Relaxed crystal structures

La2Ni3Zn14 (R-3m), relaxed in r2SCAN:
{"group": "R-3m", "cell": {"a": 8.865, "c": 12.953}, "sites": [["La", "6c", 0, 0, 0.3416], ["Zn", "6c", 0, 0, 0.1037], ["Ni", "9d", 0.5, 0, 0.5], ["Zn", "18f", 0.2877, 0, 0], ["Zn", "18h", 0.5053, 0.4947, 0.1525]]}

LaNi5Ge3 (Cmcm), relaxed in r2SCAN:
{"group": "Cmcm", "cell": {"a": 3.769, "b": 12.02, "c": 11.805}, "sites": [["La", "4c", 0, 0.1646, 0.25], ["Ni", "4a", 0, 0, 0], ["Ni", "8f", 0, 0.807, 0.0662], ["Ni", "8f", 0, 0.4505, 0.1446], ["Ge", "4c", 0, 0.8902, 0.25], ["Ge", "8f", 0, 0.6196, 0.0397]]}

LaNi5Ga3 (Cmcm), relaxed in r2SCAN:
{"group": "Cmcm", "cell": {"a": 3.855, "b": 12.083, "c": 11.607}, "sites": [["La", "4c", 0, 0.1798, 0.25], ["Ni", "4a", 0, 0, 0], ["Ni", "8f", 0, 0.8109, 0.0649], ["Ni", "8f", 0, 0.4507, 0.143], ["Ga", "4c", 0, 0.9038, 0.25], ["Ga", "8f", 0, 0.6216, 0.0425]]}
